Relaxed structures: Si0.875Sn0.125/Si0.21875Ge0.78125 on Ge(001)

Each layer is strained to the substrate's lattice, and an alloy is one quasirandom cell.

A superlattice of the two layers (Ge36Si55Sn5), relaxed in r2SCAN:
96
Lattice="7.9903 0 0 0 7.9903 0 0 0 33.1748" pbc="T T T"
Si 4.009 3.999 0.729
Si 7.98 4.005 0.658
Si 7.989 7.971 0.709
Si 4.002 7.979 0.769
Si 1.975 4.015 1.975
Si 6.021 4.01 2.046
Si 1.978 7.959 2.045
Si 6.019 7.964 2.069
Si 1.88 2.023 3.244
Si 6.115 1.996 3.343
Si 2 5.951 3.38
Si 5.996 5.982 3.434
Si 0.057 2.015 4.718
Sn 3.947 2.013 4.726
Si 0.029 5.966 4.72
Si 3.969 5.955 4.773
Si 0.141 7.974 5.991
Si 0.032 4.005 6.095
Si 3.845 7.878 6.133
Si 3.978 4.081 6.237
Sn 6.03 0.068 7.434
Si 6.04 3.942 7.437
Si 1.962 4.03 7.538
Si 1.946 7.949 7.53
Si 1.884 2 8.807
Si 6.122 2.13 8.903
Si 1.967 5.987 8.95
Sn 5.999 5.887 9.064
Si 0.035 2.035 10.304
Sn 3.976 2.028 10.305
Si 0.14 5.981 10.424
Si 3.841 5.978 10.436
Si 0.026 0.009 11.657
Si 0.056 4.008 11.719
Si 3.942 4.091 11.838
Si 3.967 7.908 11.783
Si 6.026 4.039 13.044
Si 6.03 7.961 13.014
Si 1.957 0.002 13.069
Si 1.963 4.009 13.144
Si 6.099 1.992 14.297
Si 1.886 1.984 14.372
Si 6.018 6.014 14.423
Si 1.971 6.022 14.454
Si 7.973 1.984 15.743
Sn 4.009 1.959 15.784
Si 4.001 6.039 15.768
Si 7.981 6.013 15.769
Ge 7.982 4 17.103
Ge 3.999 4.119 17.204
Ge 7.979 7.989 17.161
Si 3.999 7.868 17.266
Ge 1.97 4.039 18.571
Ge 6.015 4.018 18.576
Si 1.996 7.945 18.559
Si 5.988 7.966 18.558
Ge 1.975 1.966 19.924
Ge 6.012 1.96 19.942
Si 1.97 6.022 19.949
Ge 6.02 6.029 19.974
Si 0.006 1.98 21.329
Ge 3.987 1.985 21.339
Ge 3.96 6.006 21.331
Ge 0.036 6.009 21.369
Ge 0.007 3.958 22.725
Ge 3.989 3.991 22.743
Ge 0.035 0.037 22.762
Ge 3.961 0.005 22.779
Si 1.992 0.013 24.162
Ge 6 0.009 24.156
Ge 1.995 3.978 24.166
Ge 5.995 3.983 24.16
Ge 1.997 6.026 25.537
Ge 1.976 1.959 25.576
Ge 6.015 1.987 25.602
Ge 5.994 5.999 25.564
Si 0.012 1.982 26.973
Ge 3.984 1.956 26.994
Ge 0.008 6.003 26.966
Ge 3.989 6.029 26.987
Ge 0.017 3.967 28.338
Ge 0.009 0.023 28.389
Si 3.989 0.003 28.409
Ge 3.983 3.987 28.363
Si 5.971 0.01 29.725
Ge 5.999 3.977 29.746
Ge 1.996 4.007 29.792
Si 2.022 7.974 29.764
Si 2.007 6.025 31.121
Ge 5.983 6.026 31.094
Ge 1.978 1.959 31.174
Ge 6.017 1.956 31.154
Ge 0.016 6.01 32.475
Ge 3.98 6.004 32.532
Ge 4.006 1.98 32.575
Si 7.985 1.974 32.562
